Relaxed structures: amorphous Zr67Hf25Ta8 oxide

A learned potential made each cell by melting and quenching, and DFT then relaxed it at 0 K.

A cell of the glass, with its volume free (Hf8O68Ta4Zr21), relaxed in r2SCAN+rVV10:
101
Lattice="10.7215 0 0 0 10.7215 0 0 0 10.7215" pbc="T T T"
O 9.111 1.804 0.141
O 7.143 9.376 0.102
Zr 7.093 5.5 0.487
Zr 10.496 5.715 0.672
O 9.678 9.687 0.668
Hf 2.879 0.617 0.811
O 0.429 7.706 0.845
O 0.848 0.979 1.104
O 7.551 3.45 1.29
O 5.253 4.592 1.307
O 8.744 6.514 1.314
O 3.034 2.831 1.414
O 4.568 7.924 1.423
O 2.093 9.526 1.4
O 10.52 3.816 1.477
O 1.698 5.493 1.487
Zr 2.512 7.44 1.627
Ta 7.956 9.886 1.834
O 6.672 0.548 1.874
Ta 0.33 9.781 2.195
Zr 9.267 2.418 2.272
O 7.098 8.227 2.385
O 9.401 0.448 2.535
O 3.796 0.525 2.51
Zr 1.58 3.675 2.483
O 6.911 5.757 2.819
Zr 6.268 3.73 2.964
O 9.505 8.664 3.022
O 3.539 6.499 3.232
O 1.275 8.106 3.2
Ta 8.609 6.981 3.285
Zr 5.432 7.397 3.285
Hf 5.417 0.19 3.504
O 0.313 2.447 3.527
O 9.93 5.686 3.682
O 8.09 3.289 3.895
O 7.442 10.241 3.923
O 0.867 10.561 3.853
O 5.527 2.119 4.039
O 4.849 9.048 4.125
O 4.786 4.39 4.304
O 1.877 4.645 4.282
O 7.586 7.26 4.843
Ta 3.48 5.67 5.005
Zr 1.075 8.688 5.087
Zr 0.589 1.523 5.381
O 4.804 6.968 5.446
Zr 0.303 5.426 5.479
Zr 7.659 0.208 5.721
O 9.261 1.424 5.653
O 10.271 7.442 5.664
O 5.545 10.713 5.764
O 2.534 2.293 5.941
Hf 5.073 2.926 5.929
O 1.999 6.665 5.868
O 10.508 3.48 5.959
O 2.797 9.125 5.976
Hf 8.381 3.338 6.074
O 0.423 10.267 6.209
O 6.88 2.018 6.264
Zr 4.725 8.959 6.429
O 6.47 4.36 6.526
O 3.863 4.647 6.684
O 9.19 5.355 6.784
Zr 8.466 7.363 6.76
O 7.958 9.359 6.88
O 1.27 4.862 7.482
O 6.705 6.923 7.451
Zr 1.806 10.197 7.71
O 3.733 10.481 7.713
O 1.049 1.412 7.813
O 4.542 2.403 7.816
Zr 2.445 3.004 7.904
Zr 5.498 5.521 7.981
O 4.121 7.297 8.051
O 1.207 8.217 8.084
O 8.698 3.016 8.15
Hf 2.27 6.476 8.441
Zr 10.129 4.456 8.512
O 5.759 9.358 8.489
O 7.084 0.875 8.811
O 8.998 7.907 8.813
O 9.697 10.445 8.945
Hf 5.005 0.691 8.975
Hf 7.809 9.66 8.98
O 3.401 4.748 9.191
O 0.652 3.212 9.451
O 6.263 4.284 9.519
O 0.382 6.175 9.497
O 3.074 1.85 9.735
Zr 10.693 8.577 9.749
O 1.368 10.239 9.73
Zr 0.098 1.216 9.864
Zr 7.539 2.605 9.875
O 6.027 6.71 10.038
O 8.872 4.828 10.127
Hf 4.753 8.26 10.072
O 2.866 7.395 10.245
O 5.584 2.032 10.5
O 4.242 10.226 10.463
Zr 4.262 3.539 10.608

A cell of the glass, with its volume free (Hf9O67Ta2Zr22), relaxed in r2SCAN+rVV10:
100
Lattice="10.6927 0 0 0 10.6927 0 0 0 10.6927" pbc="T T T"
Zr 2.193 0.354 0.028
O 9.005 7.055 0.181
O 0.54 9.56 0.223
O 5.887 9.817 0.195
O 3.669 5.096 0.437
O 2.626 2.447 0.582
O 5.467 2.832 0.631
O 0.83 6.764 1.01
Zr 9.638 0.155 1.19
O 6.433 6.931 1.171
Zr 7.431 2.736 1.35
O 0.805 1.024 1.4
Hf 0.631 3.025 1.425
O 9.376 2.316 1.627
O 3.226 10.231 1.602
Hf 2.717 6.357 1.726
O 8.68 9.027 1.72
O 7.232 0.744 1.791
Zr 3.919 3.425 1.821
O 9.231 4.995 1.861
Zr 9.802 7.078 2.087
Zr 5.443 10.523 2.097
O 1.935 4.46 2.229
O 3.897 7.917 2.489
O 4.571 1.549 2.74
O 4.678 5.214 2.796
Zr 5.676 6.998 3.01
O 0.663 8.427 3.075
O 7.16 3.443 3.2
O 9.669 0.258 3.303
O 6.382 9.031 3.276
Zr 2.48 9.336 3.287
O 0.218 3.099 3.636
O 10.672 5.73 3.741
O 3.464 3.334 3.846
Hf 9.039 4.033 3.94
O 2.422 6.522 3.943
O 8.915 7.537 3.955
Zr 8.358 9.57 3.952
O 1.774 0.435 4.065
O 6.86 5.733 4.211
O 4.195 10.181 4.287
Zr 1.792 4.6 4.355
Hf 10.645 1.257 4.746
Hf 3.518 1.468 4.653
Zr 5.454 4.078 4.677
Zr 0.248 7.457 4.894
O 7.07 0.176 4.968
O 8.935 2.275 5.112
O 5.107 7.536 5.106
O 5.258 2.078 5.42
O 9.978 9.509 5.398
O 1.858 2.761 5.555
O 3.954 5.022 5.646
O 1.95 8.555 5.557
O 9.183 4.972 5.71
Zr 5.614 9.465 5.653
Zr 7.713 6.482 5.87
O 7.557 8.577 6.019
O 6.834 3.794 6.129
O 1.284 5.873 6.07
Zr 3.396 6.903 6.071
Hf 7.1 1.665 6.456
O 9.672 7.225 6.634
O 0.482 0.813 6.697
O 3.09 0.862 6.758
O 3.995 8.974 7.01
Zr 1.959 9.875 7.17
O 8.654 0.241 7.271
O 6.516 6.102 7.304
Ta 9.13 9.077 7.299
Zr 10.512 5.339 7.428
O 5.968 10.554 7.407
Ta 1.9 2.342 7.455
O 0.26 3.344 7.63
O 8.381 2.693 7.818
O 3.134 6.605 8.035
O 0.251 9.034 8.095
O 5.953 2.364 8.185
Zr 7.033 4.29 8.19
O 3.062 3.462 8.318
Zr 9.809 1.529 8.404
O 8.776 5.326 8.476
O 8.19 8.626 8.827
Zr 4.845 9.762 8.881
O 1.286 1.221 8.97
O 0.37 6.263 9.107
O 2.608 9.468 9.111
O 5.366 4.678 9.251
O 5.591 7.864 9.344
Zr 4.572 2.753 9.478
Hf 4.303 6.335 9.561
O 4.065 0.763 9.73
Hf 1.172 7.948 9.901
O 9.111 0.754 10.064
O 7.796 3.898 10.345
O 0.098 3.703 10.385
Hf 9.393 5.104 10.419
O 2.986 7.484 10.68
Zr 7.275 8.261 10.667

A cell of the glass, with its volume free (Hf8O70Ta4Zr22), relaxed in r2SCAN+rVV10:
104
Lattice="10.9023 0 0 0 10.9023 0 0 0 10.9023" pbc="T T T"
Zr 1.239 2.583 0.115
O 6.985 8 0.266
O 10.233 3.597 0.467
O 4.152 0.084 0.605
O 9.232 10.25 0.604
O 8.036 1.977 0.74
Zr 3.198 4.932 0.658
Hf 0.414 10.248 0.717
Ta 5.947 2.554 1.288
Zr 6.203 6.24 1.283
O 10.761 8.306 1.273
O 0.168 1.346 1.433
Hf 8.744 8.289 1.385
Zr 5.55 9.802 1.37
O 1.784 3.842 1.536
O 8.392 6.239 1.581
O 4.328 3.232 1.844
O 4.98 7.935 1.778
Ta 9.516 2.339 1.888
O 6.747 4.06 2.195
O 6.123 0.948 2.291
O 1.521 9.792 2.326
O 4.272 5.659 2.364
O 0.388 5.898 2.518
O 7.349 9.512 2.571
O 9.522 3.843 3.009
Hf 0.531 7.875 3.112
O 9.264 0.961 3.199
O 6.598 6.617 3.364
O 9.366 7.944 3.373
O 4.5 9.836 3.431
O 2.601 7.73 3.54
Hf 7.492 0.309 3.737
Zr 4.777 7.749 3.755
Hf 4.032 4.386 3.914
Zr 7.553 4.554 4.091
Ta 0.197 4.866 4.075
Zr 2.504 10.046 4.1
O 7.514 2.499 4.42
O 3.4 2.57 4.36
O 1.108 0.674 4.496
O 2.221 5.105 4.504
O 0.714 3.104 4.682
O 0.751 9.117 4.819
Hf 8.064 8.023 4.901
O 5.69 4.251 5.046
O 9.367 5.098 5.001
O 0.397 6.605 5.011
O 8.653 9.996 5.038
O 4.299 6.253 5.214
O 6.12 8.6 5.246
O 6.308 0.443 5.406
Zr 2.325 6.985 5.541
Ta 2.057 2.077 5.551
O 7.394 6.173 5.642
O 3.463 8.736 5.622
Zr 10.478 10.767 5.634
O 3.288 0.39 5.748
Hf 4.94 10.07 6.134
O 9.159 1.388 6.448
Zr 7.187 2.036 6.394
O 9.098 7.731 6.636
Zr 5.741 5.797 6.731
O 7.533 4.025 6.94
O 0.779 1.31 7.027
O 2.605 3.419 7.041
O 10.689 4.199 6.987
Zr 9.045 5.637 7.038
O 0.044 9.74 7.303
O 2.54 6.407 7.494
O 5.609 2.063 7.635
O 4.991 7.348 7.913
Zr 10.006 2.487 8.049
O 5.647 9.922 7.976
O 5.147 4.555 8.225
Zr 1.233 4.98 8.212
O 7.3 6.415 8.244
O 10.708 6.428 8.201
Hf 3.963 2.862 8.427
O 3.218 0.994 8.485
Zr 10.019 8.333 8.562
Zr 1.329 10.821 8.595
O 7.995 1.992 8.688
O 2.829 9.316 8.766
O 8.288 9.45 8.846
Zr 6.96 3.83 9.037
O 9.037 4.378 8.969
Zr 6.578 8.24 9.107
O 0.733 3.246 9.171
Zr 3.468 7.341 9.246
O 10.276 0.878 9.328
Zr 4.382 10.603 9.581
O 0.429 9.301 9.787
Zr 8.292 0.339 9.985
O 2.067 5.95 10.054
O 3.1 3.396 10.185
O 4.788 8.667 10.185
O 5.684 2.648 10.299
O 9.348 7.298 10.281
O 1.707 0.566 10.532
O 6.451 10.617 10.453
O 4.676 6.096 10.639
O 7.21 4.947 10.7
Zr 9.214 5.374 10.862
